Relaxed structures: Li2OsCl6

In Li2OsCl6, every Os atom was replaced by Ru or Re. Each began in the structure of Li2OsCl6, and the atoms and the lattice relaxed within its symmetry.

Li2RuCl6 (R-3), spin-polarized, relaxed in rVV10:
{"group": "R-3", "cell": {"a": 6.191, "c": 16.837}, "sites": [["Cl", "18f", 0.0047, 0.6886, 0.0808], ["Li", "6c", 0, 0, 0.3311], ["Ru", "3a", 0, 0, 0]]}

Li2ReCl6 (R-3), spin-polarized, relaxed in r2SCAN+D3(BJ):
{"group": "R-3", "cell": {"a": 6.195, "c": 17.291}, "sites": [["Cl", "18f", 0.0029, 0.6883, 0.0785], ["Li", "6c", 0, 0, 0.3323], ["Re", "3a", 0, 0, 0]]}

Li2ReCl6 (R-3), spin-polarized, relaxed in rVV10:
{"group": "R-3", "cell": {"a": 6.237, "c": 17.126}, "sites": [["Cl", "18f", 0.0033, 0.3169, 0.0801], ["Li", "6c", 0, 0, 0.332], ["Re", "3a", 0, 0, 0]]}

Li2ReCl6 (R-3), spin-polarized, relaxed in HSE06+D3(BJ):
{"group": "R-3", "cell": {"a": 6.14, "c": 17.059}, "sites": [["Cl", "18f", 0.003, 0.6872, 0.0791], ["Li", "6c", 0, 0, 0.3322], ["Re", "3a", 0, 0, 0]]}
